Relaxed structures from a DFT study of Al in place of Hf at the head-to-tail 90° domain wall on (011) in polar orthorhombic (Pca21) HfO2

They can include metastable forms and reference structures, such as a clean host or a free molecule. Learned potentials proposed many of the starting structures, and made any amorphous part.

The defect with the wall at one place (AlHf87O176, charge -1), relaxed in r2SCAN+rVV10:
264
Lattice="7.1141 5.2312 0 0 10.4624 0 3.5564 -0.0795 39.3342" pbc="T T T"
O 1.437 3.366 0.304
O 1.437 8.597 0.304
O 4.854 3.729 0.769
O 1.611 6.046 0.816
O 4.854 8.96 0.769
O 1.611 11.278 0.816
Hf 6.671 7.96 0.854
Hf 6.671 13.192 0.854
Hf 3.158 2.465 0.956
O 5.026 6.366 1
Hf 3.157 7.696 0.956
O 5.026 11.597 1
O 6.775 9.697 2.124
O 6.775 14.928 2.124
O 2.944 4.065 2.504
O 2.944 9.296 2.504
Hf 4.827 5.047 2.623
O 7.153 7.109 2.611
Hf 4.827 10.278 2.623
O 7.153 12.341 2.611
Hf 1.321 5.405 2.774
O 3.185 6.664 2.775
Hf 1.322 10.636 2.774
O 3.185 11.895 2.775
O 4.949 8.547 3.864
O 4.949 13.779 3.864
O 1.138 3.818 4.341
O 1.138 9.049 4.34
Hf 2.991 2.787 4.413
O 5.426 5.93 4.35
Hf 2.991 8.018 4.413
O 5.426 11.161 4.35
O 1.41 1.219 4.62
O 1.41 6.45 4.62
Hf 6.646 7.684 4.561
Hf 6.646 12.915 4.561
O 3.169 4.538 5.62
O 3.169 9.769 5.62
O 3.662 7.161 6.12
O 6.445 9.256 6.12
O 3.662 12.392 6.12
O 6.445 14.487 6.12
Hf 1.192 5.065 6.206
Hf 1.192 10.296 6.205
Hf 4.857 5.407 6.33
Hf 4.857 10.638 6.33
O 6.723 6.632 6.406
O 6.723 11.864 6.406
O 1.38 3.315 7.397
O 1.38 8.546 7.397
O 4.65 3.846 7.899
O 1.887 5.931 7.901
O 4.65 9.077 7.9
O 1.887 11.162 7.9
Hf 6.508 8.027 7.988
Hf 6.508 13.259 7.987
Hf 3.072 2.459 8.112
Hf 3.072 7.69 8.113
O 4.929 6.467 8.185
O 4.929 11.697 8.185
O 6.706 4.557 9.165
O 6.706 9.787 9.168
O 2.863 4.028 9.679
O 7.209 7.171 9.68
O 2.862 9.258 9.68
O 7.209 12.402 9.68
Hf 4.721 5.08 9.769
Hf 4.72 10.31 9.769
Hf 1.281 5.416 9.895
Hf 1.281 10.647 9.894
O 3.14 6.64 9.969
O 3.14 11.871 9.968
O 4.917 3.325 10.95
O 4.915 8.557 10.954
Hf 2.93 2.802 11.547
O 1.079 3.856 11.453
O 5.421 5.942 11.458
O 1.071 9.086 11.451
O 5.423 11.172 11.456
Hf 2.928 8.033 11.551
O 1.349 1.246 11.748
O 1.349 6.476 11.748
Hf 6.607 7.706 11.681
Hf 6.605 12.933 11.679
O 3.126 4.542 12.763
O 3.122 9.779 12.755
O 3.631 1.935 13.232
O 6.405 4.039 13.238
O 3.624 7.165 13.236
O 6.418 9.275 13.229
Hf 8.255 10.328 13.335
Hf 8.248 15.555 13.329
Hf 4.823 5.419 13.465
O 6.656 6.66 13.526
Hf 4.826 10.637 13.462
O 6.664 11.885 13.529
O 8.427 13.815 14.544
O 1.317 3.366 14.557
O 1.76 0.77 14.999
O 4.68 3.839 15.025
O 1.788 5.985 15.016
O 4.68 9.059 14.994
Hf 6.483 13.234 15.14
Hf 3.032 2.513 15.215
Hf 3.036 7.742 15.237
Hf 6.482 8.01 15.15
O 4.885 6.445 15.321
O 4.883 11.684 15.309
O 6.68 4.447 16.536
O 6.671 9.718 16.473
O 2.893 4.09 16.739
O 2.882 9.354 16.656
O 7.09 7.098 16.844
O 7.098 12.327 16.839
Hf 4.675 5.093 16.931
Hf 4.666 10.34 16.925
O 3.01 1.495 17.006
Hf 8.403 5.405 17.027
O 3.027 6.713 17.044
Hf 8.402 10.614 17.032
O 4.899 8.601 18.09
O 4.909 3.389 18.203
O 4.918 6.106 18.661
O 8.452 8.924 18.66
O 4.779 11.29 18.688
O 8.61 14.165 18.678
Hf 3.131 2.5 18.819
Hf 6.668 7.877 18.812
Hf 6.771 13.146 18.779
O 8.398 6.324 18.888
Hf 3.195 7.742 18.853
O 8.406 11.56 18.881
O 6.693 4.377 20.055
O 6.482 9.628 20.119
O 3.304 4.076 20.329
O 3.531 9.36 20.407
Hf 8.701 5.005 20.514
Hf 8.435 10.207 20.488
Al 4.988 10.736 20.455
O 6.33 12.199 20.461
O 3.177 1.428 20.573
Hf 4.993 5.308 20.622
O 3.224 6.674 20.585
O 6.316 6.995 20.554
O 8.477 8.481 21.747
O 8.511 13.707 21.699
O 5.143 3.647 22.199
O 8.11 5.866 22.248
O 8.105 11.116 22.25
Hf 3.307 2.655 22.259
Hf 3.344 7.909 22.281
O 4.946 11.434 22.318
O 5.157 8.768 22.439
Hf 6.788 12.797 22.377
O 4.913 6.241 22.474
Hf 6.792 7.583 22.463
O 3.154 4.395 23.541
O 3.134 9.641 23.551
O 2.733 1.803 24.002
O 6.992 3.925 23.974
O 2.716 7.046 24.018
O 7.024 9.177 24.028
Hf 5.126 10.194 23.989
Hf 5.123 4.941 24.069
Hf 8.584 5.295 24.203
Hf 8.603 10.538 24.203
O 6.69 11.781 24.241
O 6.706 6.533 24.294
O 4.961 3.219 25.311
O 4.973 8.474 25.36
O 4.456 5.824 25.787
O 8.801 8.963 25.809
O 4.466 11.057 25.778
Hf 6.932 13.14 25.836
O 8.777 14.188 25.797
Hf 6.937 7.936 25.858
Hf 3.27 2.341 25.973
Hf 3.275 7.597 25.965
O 8.518 6.353 26.055
O 8.496 11.58 26.056
O 6.739 4.435 27.07
O 6.76 9.667 27.11
O 3.473 3.923 27.583
Hf 8.717 4.974 27.633
O 6.259 7.054 27.573
O 3.45 9.164 27.585
Hf 8.737 10.204 27.635
O 6.247 12.293 27.563
Hf 5.052 5.31 27.75
Hf 5.047 10.535 27.726
O 3.18 1.312 27.844
O 3.185 6.548 27.837
O 8.536 8.46 28.87
O 8.524 13.692 28.865
Hf 3.405 2.692 29.413
O 5.256 3.744 29.359
O 8.03 5.836 29.352
Hf 3.396 7.926 29.412
O 5.246 8.969 29.356
O 8.042 11.072 29.352
Hf 6.835 7.595 29.533
Hf 6.833 12.818 29.53
O 4.968 6.358 29.623
O 4.972 11.584 29.613
O 3.204 4.443 30.644
O 3.2 9.674 30.643
O 7.034 3.936 31.141
O 9.824 7.066 31.131
O 7.033 9.17 31.137
O 9.822 12.3 31.133
Hf 5.185 4.985 31.195
Hf 5.181 10.216 31.19
Hf 8.622 5.316 31.318
Hf 8.624 10.548 31.316
O 6.758 6.554 31.406
O 6.756 11.783 31.405
O 4.993 3.243 32.434
O 4.993 8.475 32.433
O 4.496 5.849 32.908
O 8.813 8.981 32.912
O 4.496 11.079 32.907
O 8.813 14.212 32.914
Hf 6.971 7.93 32.979
Hf 6.972 13.16 32.978
Hf 3.295 2.377 33.099
Hf 3.296 7.609 33.1
O 8.544 6.367 33.188
O 8.544 11.597 33.187
O 6.78 4.42 34.267
O 6.781 9.652 34.267
O 3.471 3.951 34.69
O 6.287 7.054 34.686
O 3.471 9.182 34.691
O 6.287 12.285 34.686
Hf 8.76 5.003 34.767
Hf 8.761 10.234 34.767
Hf 5.069 5.307 34.886
Hf 5.069 10.539 34.885
O 3.239 1.342 34.959
O 3.239 6.573 34.959
O 8.589 8.518 36.043
O 8.589 13.749 36.043
O 5.168 3.713 36.48
O 8.176 5.928 36.466
O 5.168 8.944 36.48
O 8.176 11.159 36.466
Hf 3.395 2.655 36.578
Hf 6.853 7.662 36.644
Hf 3.396 7.886 36.578
Hf 6.853 12.893 36.644
O 5.008 6.321 36.752
O 5.007 11.553 36.751
O 6.979 4.056 38.102
O 6.979 9.287 38.102
O 10.314 9.547 38.061
O 10.314 14.778 38.061
O 9.974 6.958 38.314
O 9.974 12.19 38.314
Hf 5.204 5.003 38.367
Hf 5.204 10.234 38.366
Hf 8.586 5.314 38.466
O 6.885 6.673 38.455
Hf 8.586 10.545 38.465
O 6.885 11.904 38.454

The defect with the wall at one place (AlHf87O176, charge -1), relaxed in r2SCAN+rVV10:
264
Lattice="7.1141 5.2312 0 0 10.4624 0 3.5564 -0.0795 39.3342" pbc="T T T"
O 1.425 3.362 0.304
O 1.425 8.593 0.304
O 4.84 3.729 0.767
O 1.603 6.042 0.816
O 4.84 8.96 0.768
O 1.603 11.273 0.816
Hf 6.657 7.96 0.854
Hf 6.657 13.191 0.854
Hf 3.145 2.462 0.957
O 5.013 6.365 1.001
Hf 3.145 7.694 0.957
O 5.013 11.596 1.001
O 6.763 9.697 2.123
O 6.763 14.928 2.123
O 2.933 4.063 2.505
O 2.933 9.295 2.505
Hf 4.816 5.047 2.625
O 7.144 7.11 2.611
Hf 4.816 10.278 2.625
O 7.144 12.341 2.611
Hf 1.311 5.404 2.775
O 3.175 6.663 2.777
Hf 1.311 10.636 2.775
O 3.175 11.894 2.777
O 4.94 8.547 3.864
O 4.94 13.778 3.864
O 1.129 3.819 4.342
O 1.129 9.05 4.342
Hf 2.982 2.788 4.414
O 5.418 5.93 4.351
Hf 2.982 8.019 4.415
O 5.418 11.161 4.351
O 1.401 1.22 4.622
O 1.401 6.452 4.622
Hf 6.637 7.685 4.562
Hf 6.637 12.916 4.562
O 3.162 4.54 5.62
O 3.162 9.771 5.62
O 3.655 7.164 6.122
O 6.436 9.258 6.122
O 3.656 12.395 6.122
O 6.436 14.489 6.122
Hf 1.185 5.067 6.208
Hf 1.185 10.298 6.208
Hf 4.849 5.409 6.333
Hf 4.849 10.64 6.332
O 6.715 6.635 6.409
O 6.714 11.866 6.408
O 1.373 3.316 7.397
O 1.373 8.547 7.397
O 4.643 3.851 7.902
O 1.882 5.933 7.902
O 4.643 9.082 7.902
O 1.882 11.165 7.902
Hf 6.501 8.032 7.99
Hf 6.501 13.263 7.989
Hf 3.066 2.461 8.116
Hf 3.065 7.692 8.116
O 4.923 6.47 8.188
O 4.923 11.701 8.188
O 6.701 4.562 9.166
O 6.701 9.793 9.167
O 2.855 4.029 9.68
O 7.208 7.178 9.682
O 2.852 9.259 9.68
O 7.209 12.409 9.682
Hf 4.715 5.082 9.773
Hf 4.713 10.311 9.771
Hf 1.277 5.42 9.899
Hf 1.276 10.653 9.898
O 3.136 6.643 9.972
O 3.135 11.874 9.972
O 4.915 3.325 10.945
O 4.914 8.556 10.946
O 1.067 3.866 11.459
O 5.423 5.946 11.461
O 1.061 9.097 11.46
O 5.425 11.176 11.457
Hf 2.924 2.811 11.552
Hf 2.923 8.043 11.553
Hf 6.606 7.707 11.683
Hf 6.605 12.934 11.678
O 1.346 1.254 11.751
O 1.348 6.483 11.751
O 3.129 4.574 12.72
O 3.126 9.809 12.715
O 3.634 1.956 13.239
O 6.388 4.041 13.244
O 3.631 7.189 13.241
O 6.399 9.273 13.234
Hf 8.256 10.327 13.34
Hf 8.251 15.557 13.333
Hf 4.812 5.439 13.461
O 6.671 6.654 13.535
Hf 4.818 10.659 13.457
O 6.675 11.884 13.531
O 1.34 3.336 14.501
O 1.337 8.569 14.503
O 1.839 0.726 15.016
O 4.602 3.876 15.023
O 1.855 5.955 15.023
O 4.609 9.102 14.997
Hf 6.468 8.051 15.127
Hf 6.464 13.284 15.11
Hf 3.023 2.484 15.242
O 4.883 6.495 15.315
Hf 3.029 7.724 15.257
O 4.887 11.731 15.305
O 6.66 4.555 16.332
O 6.673 9.812 16.283
O 2.812 4.048 16.816
O 7.172 7.19 16.807
O 2.83 9.293 16.783
O 7.183 12.424 16.791
Hf 4.661 5.106 16.89
Hf 4.678 10.343 16.884
Hf 8.361 5.436 17.032
Hf 8.359 10.67 17.039
O 3.079 1.442 17.081
O 3.082 6.667 17.101
O 4.87 8.565 18.016
O 4.849 3.385 18.137
O 5.313 11.226 18.542
O 5.329 5.985 18.561
O 8.155 9.077 18.603
O 8.269 14.309 18.594
Hf 2.885 2.787 18.706
Hf 2.968 8.044 18.729
Hf 6.532 7.756 18.832
Hf 6.585 12.981 18.775
O 8.427 6.461 18.885
O 8.426 11.682 18.899
O 3.062 4.44 20.081
O 3.259 9.724 20.091
O 3.581 1.827 20.329
O 6.484 4.078 20.275
O 6.227 9.377 20.293
O 3.595 7.072 20.376
Al 4.831 10.797 20.367
Hf 8.314 5.062 20.471
Hf 4.836 5.306 20.529
Hf 8.064 10.287 20.459
O 6.505 11.912 20.526
O 6.575 6.671 20.593
O 8.42 8.562 21.673
O 8.479 13.784 21.687
O 4.969 3.539 22.225
O 8.471 6.051 22.233
O 8.328 11.257 22.226
Hf 3.158 2.538 22.265
Hf 3.21 7.829 22.303
O 4.828 11.344 22.27
Hf 6.712 12.859 22.326
O 4.822 6.159 22.4
Hf 6.718 7.632 22.39
O 5.019 8.672 22.474
O 3.068 4.296 23.575
O 3.07 9.541 23.614
O 6.931 3.991 23.898
Hf 5.015 4.913 24.029
O 6.958 9.227 23.962
Hf 5.027 10.188 23.962
O 2.821 1.719 24.076
O 2.779 6.962 24.064
O 6.67 11.83 24.147
Hf 8.56 5.306 24.201
O 6.715 6.577 24.176
Hf 8.558 10.539 24.182
O 4.941 3.226 25.33
O 4.951 8.472 25.372
O 4.483 5.827 25.783
Hf 6.89 7.923 25.831
O 8.751 8.931 25.796
O 4.498 11.059 25.792
Hf 6.885 13.128 25.822
O 8.727 14.159 25.783
Hf 3.252 2.336 25.994
O 8.475 6.331 26.044
Hf 3.254 7.592 25.974
O 8.45 11.559 26.035
O 6.718 4.411 27.078
O 6.737 9.641 27.111
O 3.443 3.924 27.576
Hf 8.684 4.958 27.63
O 6.252 7.041 27.561
O 3.421 9.16 27.576
Hf 8.7 10.19 27.624
O 6.243 12.28 27.558
Hf 5.035 5.299 27.74
Hf 5.032 10.522 27.726
O 3.154 1.301 27.842
O 3.159 6.54 27.823
O 8.518 8.452 28.873
O 8.506 13.683 28.868
O 8.011 5.826 29.348
O 8.025 11.062 29.346
Hf 3.382 2.684 29.413
O 5.232 3.73 29.354
Hf 3.373 7.915 29.408
O 5.222 8.954 29.352
Hf 6.815 7.586 29.525
Hf 6.813 12.81 29.528
O 4.948 6.346 29.611
O 4.955 11.575 29.608
O 3.186 4.433 30.644
O 3.18 9.664 30.641
O 7.014 3.93 31.137
O 9.809 7.055 31.128
O 7.012 9.163 31.132
O 9.807 12.289 31.129
Hf 5.165 4.978 31.191
Hf 5.161 10.207 31.187
Hf 8.603 5.307 31.315
Hf 8.605 10.539 31.313
O 6.739 6.548 31.399
O 6.739 11.776 31.401
O 4.975 3.237 32.431
O 4.975 8.469 32.432
O 4.482 5.842 32.905
O 8.794 8.972 32.908
O 4.48 11.072 32.904
O 8.795 14.204 32.91
Hf 6.952 7.922 32.975
Hf 6.954 13.152 32.976
Hf 3.278 2.37 33.097
Hf 3.278 7.601 33.098
O 8.526 6.358 33.184
O 8.527 11.589 33.183
O 6.764 4.412 34.266
O 6.764 9.644 34.265
O 3.455 3.945 34.687
O 6.272 7.047 34.684
O 3.455 9.177 34.688
O 6.272 12.278 34.684
Hf 8.743 4.997 34.766
Hf 8.743 10.228 34.766
Hf 5.053 5.301 34.885
Hf 5.053 10.532 34.884
O 3.224 1.336 34.956
O 3.224 6.567 34.957
O 8.574 8.513 36.041
O 8.574 13.744 36.042
O 5.151 3.707 36.478
O 8.163 5.923 36.465
O 5.152 8.938 36.478
O 8.163 11.154 36.465
Hf 3.38 2.649 36.577
Hf 6.838 7.658 36.642
Hf 3.38 7.881 36.577
Hf 6.837 12.889 36.642
O 4.993 11.547 36.75
O 4.993 6.316 36.75
O 6.965 4.054 38.098
O 6.965 9.285 38.098
O 10.3 9.542 38.061
O 10.3 14.773 38.061
O 9.962 6.954 38.315
O 9.962 12.185 38.315
Hf 5.189 4.999 38.367
Hf 5.189 10.23 38.366
Hf 8.572 5.311 38.466
O 6.873 6.672 38.453
Hf 8.572 10.542 38.466
O 6.873 11.903 38.453
